Relaxed structures: P-6m2 LiPd(0001) on P-3m1 Sb2Te(0001)

7 cells of LiPd(0001) on 3 of Sb2Te(0001), with [41-50] along [1-100]; the film is strained by +2.4% and +2.4% in the plane and −1.1% along its normal. The learned potential PET-MAD placed the film on the substrate, for up to three pairs of terminations. DFT then relaxed up to 6 Å on each side of the interface, with the rest of the substrate held and the rest of the film rigid, and the same atoms of each slab alone.

The interface (21 Li, 21 Pd, 18 Sb and 9 Te atoms), relaxed in r2SCAN+rVV10:
69
Lattice="0 7.4751 0 -6.4736 -3.7375 0 0 0 40.32" pbc="T T F"
Te -2.158 -1.245 6.591
Te -4.315 2.493 6.591
Te 0 2.493 6.591
Sb -4.311 -2.487 8.269
Sb -6.469 1.25 8.269
Sb -2.153 1.25 8.269
Te -4.315 0.002 10.232
Te 0.001 0.002 10.232
Te -2.157 3.739 10.232
Sb -2.158 -1.246 12.152
Sb -4.316 2.492 12.152
Sb 0 2.492 12.152
Te -4.316 -2.492 13.842
Te -2.158 1.246 13.842
Te 0 4.983 13.842
Sb -4.316 0 16.393
Sb 0 0 16.393
Sb -2.158 3.737 16.393
Sb -6.466 -1.245 17.93
Sb -2.16 -1.24 17.934
Sb -4.321 2.485 17.927
Sb -2.139 1.27 20.114
Sb -4.319 4.957 20.114
Sb -0.032 4.984 20.153
Sb -4.292 -0.011 21.59
Sb -0.015 0.012 21.73
Sb -2.188 3.735 21.759
Pd -1.684 0.571 23.742
Pd -5.282 -2.575 23.785
Pd -6.22 2.101 23.788
Pd -3.51 2.675 23.817
Pd -0.648 3.222 23.848
Pd -2.553 5.417 23.806
Pd -4.4 0.035 24.13
Li -0.087 0.034 25.737
Li -1.965 2.154 25.825
Li -3.763 4.323 25.83
Li -1.001 4.812 25.842
Li -2.784 -0.504 25.944
Li -5.66 -1.096 25.971
Li -4.751 1.693 25.963
Pd -5.317 -2.664 27.91
Pd -4.393 0.031 27.91
Pd -1.604 0.577 27.907
Pd -6.27 2.174 27.911
Pd -3.464 2.706 27.911
Pd -0.708 3.236 27.913
Pd -2.547 5.363 27.912
Li -5.63 -1.037 29.915
Li -2.855 -0.503 29.915
Li -0.081 0.03 29.915
Li -4.705 1.632 29.915
Li -1.93 2.166 29.915
Li -3.78 4.302 29.915
Li -1.006 4.836 29.915
Pd -5.317 -2.639 31.954
Pd -4.392 0.031 31.954
Pd -1.617 0.565 31.954
Pd -6.241 2.167 31.954
Pd -3.467 2.7 31.954
Pd -0.693 3.234 31.954
Pd -2.542 5.37 31.954
Li -5.625 -1.038 33.822
Li -2.85 -0.504 33.822
Li -0.076 0.03 33.822
Li -4.7 1.632 33.822
Li -1.925 2.166 33.822
Li -3.775 4.301 33.822
Li -1.001 4.835 33.822

The strained slab of P-6m2 LiPd(0001) alone (21 Li and 21 Pd atoms), relaxed in r2SCAN+rVV10:
42
Lattice="0 7.4751 0 -6.4736 -3.7375 0 0 0 23.04" pbc="T T F"
Pd -5.324 -2.636 6.566
Pd -4.399 0.032 6.57
Pd -1.628 0.565 6.564
Pd -6.249 2.167 6.567
Pd -3.475 2.7 6.565
Pd -0.7 3.236 6.567
Pd -2.551 5.372 6.565
Li -5.634 -1.044 8.53
Li -2.854 -0.507 8.528
Li -0.085 0.027 8.526
Li -4.71 1.634 8.53
Li -1.938 2.161 8.526
Li -3.78 4.302 8.526
Li -1.005 4.829 8.525
Pd -5.319 -2.642 10.587
Pd -4.394 0.029 10.587
Pd -1.619 0.563 10.587
Pd -6.243 2.164 10.586
Pd -3.468 2.698 10.586
Pd -0.695 3.232 10.586
Pd -2.544 5.367 10.587
Li -5.626 -1.042 12.569
Li -2.852 -0.508 12.569
Li -0.077 0.026 12.569
Li -4.701 1.628 12.569
Li -1.927 2.162 12.569
Li -3.776 4.298 12.569
Li -1.002 4.832 12.569
Pd -5.313 -2.643 14.608
Pd -4.388 0.026 14.608
Pd -1.614 0.56 14.608
Pd -6.238 2.162 14.608
Pd -3.463 2.696 14.608
Pd -0.689 3.23 14.608
Pd -2.539 5.366 14.608
Li -5.621 -1.042 16.476
Li -2.847 -0.508 16.476
Li -0.072 0.026 16.476
Li -4.696 1.627 16.476
Li -1.922 2.161 16.476
Li -3.772 4.297 16.476
Li -0.997 4.831 16.476

The interface (21 Li, 21 Pd, 18 Sb and 9 Te atoms), relaxed in r2SCAN+rVV10:
69
Lattice="0 7.4751 0 -6.4736 -3.7375 0 0 0 40.96" pbc="T T F"
Sb -6.469 -3.735 6.784
Sb -4.311 0.003 6.784
Sb -2.154 3.74 6.784
Sb -6.468 -1.238 8.3
Sb -2.152 -1.238 8.3
Sb -4.31 2.499 8.3
Sb -4.319 -2.494 10.601
Sb -2.162 1.243 10.601
Sb -0.004 4.981 10.601
Sb -4.316 0 12.115
Sb 0 0 12.115
Sb -2.158 3.737 12.115
Te -2.158 -1.246 14.666
Te -4.316 2.492 14.666
Te 0 2.492 14.666
Sb -4.316 -2.492 16.356
Sb -2.158 1.246 16.356
Sb 0 4.983 16.356
Te -6.465 -3.727 18.366
Te -4.318 -0.012 18.377
Te -2.136 3.731 18.368
Sb -4.303 2.494 20.147
Sb -2.141 6.226 20.143
Sb -6.459 -1.248 20.162
Te -2.171 1.231 22.012
Te -4.255 4.967 22.025
Te -0.001 5.025 22.019
Li -4.192 2.605 23.923
Li -3.317 -0.12 24.149
Li -2.273 4.74 24.083
Li -0.51 6.96 24.064
Li -5.122 -2.2 24.436
Li -6.016 0.481 24.432
Li -1.402 2.116 24.358
Pd -2.018 -1.123 26.119
Pd -2.99 1.542 26.147
Pd -4.773 -0.584 26.239
Pd -0.204 1.002 26.216
Pd -5.713 2.148 26.152
Pd -1.113 3.707 26.221
Pd -3.832 4.189 26.161
Li -5.108 -2.203 28.233
Li -3.226 -0.034 28.233
Li -6.028 0.498 28.234
Li -1.422 2.095 28.234
Li -4.181 2.616 28.22
Li -2.36 4.778 28.234
Li -0.488 6.865 28.235
Pd -2.025 -1.111 30.226
Pd -4.8 -0.578 30.226
Pd -0.176 1.024 30.226
Pd -2.95 1.558 30.226
Pd -5.724 2.092 30.226
Pd -1.1 3.694 30.226
Pd -3.875 4.228 30.226
Li -5.112 -2.186 32.279
Li -3.263 -0.051 32.279
Li -6.037 0.483 32.279
Li -1.413 2.085 32.279
Li -4.188 2.619 32.279
Li -2.338 4.755 32.279
Li -0.488 6.891 32.279
Pd -2.029 -1.116 34.236
Pd -4.803 -0.582 34.236
Pd -0.179 1.02 34.236
Pd -2.954 1.553 34.236
Pd -5.728 2.087 34.236
Pd -1.104 3.689 34.236
Pd -3.878 4.223 34.236

The strained slab of P-6m2 LiPd(0001) alone (21 Li and 21 Pd atoms), relaxed in r2SCAN+rVV10:
42
Lattice="0 7.4751 0 -6.4736 -3.7375 0 0 0 23.04" pbc="T T F"
Li -5.101 -2.175 6.51
Li -3.252 -0.04 6.51
Li -6.026 0.494 6.511
Li -1.401 2.096 6.51
Li -4.176 2.63 6.509
Li -2.326 4.766 6.51
Li -0.477 6.902 6.51
Pd -2.012 -1.111 8.414
Pd -4.786 -0.577 8.415
Pd -0.162 1.025 8.415
Pd -2.937 1.559 8.414
Pd -5.711 2.093 8.414
Pd -1.087 3.694 8.415
Pd -3.861 4.228 8.414
Li -5.101 -2.175 10.477
Li -3.25 -0.039 10.477
Li -6.026 0.495 10.477
Li -1.401 2.097 10.477
Li -4.175 2.63 10.477
Li -2.327 4.767 10.477
Li -0.476 6.901 10.477
Pd -2.017 -1.105 12.462
Pd -4.791 -0.571 12.462
Pd -0.167 1.031 12.462
Pd -2.942 1.565 12.462
Pd -5.716 2.099 12.462
Pd -1.092 3.701 12.462
Pd -3.867 4.235 12.462
Li -5.104 -2.18 14.516
Li -3.255 -0.044 14.516
Li -6.029 0.49 14.516
Li -1.405 2.092 14.516
Li -4.179 2.626 14.516
Li -2.33 4.762 14.516
Li -0.48 6.897 14.516
Pd -2.021 -1.109 16.473
Pd -4.795 -0.576 16.473
Pd -0.171 1.026 16.473
Pd -2.946 1.56 16.473
Pd -5.72 2.094 16.473
Pd -1.096 3.696 16.473
Pd -3.87 4.23 16.473

The interface (21 Li, 21 Pd, 18 Sb and 9 Te atoms), relaxed in r2SCAN+rVV10:
69
Lattice="0 7.4751 0 -6.4736 -3.7375 0 0 0 40.32" pbc="T T F"
Te -2.158 -1.245 6.529
Te -4.315 2.493 6.529
Te 0 2.493 6.529
Sb -4.311 -2.487 8.207
Sb -6.469 1.25 8.207
Sb -2.153 1.25 8.207
Te -4.315 0.002 10.171
Te 0.001 0.002 10.171
Te -2.157 3.739 10.171
Sb -2.158 -1.246 12.09
Sb -4.316 2.492 12.09
Sb 0 2.492 12.09
Te -4.316 -2.492 13.78
Te -2.158 1.246 13.78
Te 0 4.983 13.78
Sb -4.316 0 16.331
Sb 0 0 16.331
Sb -2.158 3.737 16.331
Sb -6.466 -1.252 17.864
Sb -2.154 -1.242 17.864
Sb -4.31 2.488 17.852
Sb -2.168 1.264 20.005
Sb -4.311 4.979 19.979
Sb -0.025 4.979 19.991
Sb -4.328 -0.015 21.509
Sb -0.003 0 21.506
Sb -2.146 3.755 21.598
Li -4.204 -1.812 23.773
Li -6.077 0.322 23.801
Li -1.441 6.183 23.799
Li -3.298 0.884 23.912
Li -0.554 1.426 23.878
Li -5.127 3.029 23.888
Li -2.365 3.546 24.154
Pd -5.76 -1.25 25.797
Pd -2.985 -0.744 25.802
Pd -4.837 1.417 25.819
Pd -0.222 7.286 25.822
Pd -2.058 1.911 25.889
Pd -3.957 4.105 25.868
Pd -1.096 4.649 25.862
Li -4.219 -1.78 27.891
Li -6.069 0.33 27.889
Li -3.308 0.867 27.892
Li -0.495 1.407 27.889
Li -5.155 2.998 27.89
Li -2.372 3.553 27.886
Li -1.453 6.233 27.887
Pd -5.759 -1.258 29.885
Pd -2.985 -0.724 29.885
Pd -4.834 1.411 29.885
Pd -2.06 1.945 29.885
Pd -3.909 4.081 29.885
Pd -1.135 4.615 29.885
Pd -0.21 7.285 29.885
Li -4.209 -1.792 31.938
Li -6.059 0.344 31.938
Li -3.285 0.878 31.938
Li -0.51 1.412 31.938
Li -5.134 3.014 31.938
Li -2.36 3.548 31.938
Li -1.435 6.217 31.938
Pd -5.753 -1.257 33.896
Pd -2.979 -0.723 33.896
Pd -4.828 1.412 33.896
Pd -2.054 1.946 33.896
Pd -3.904 4.082 33.896
Pd -1.129 4.616 33.896
Pd -0.204 7.286 33.896
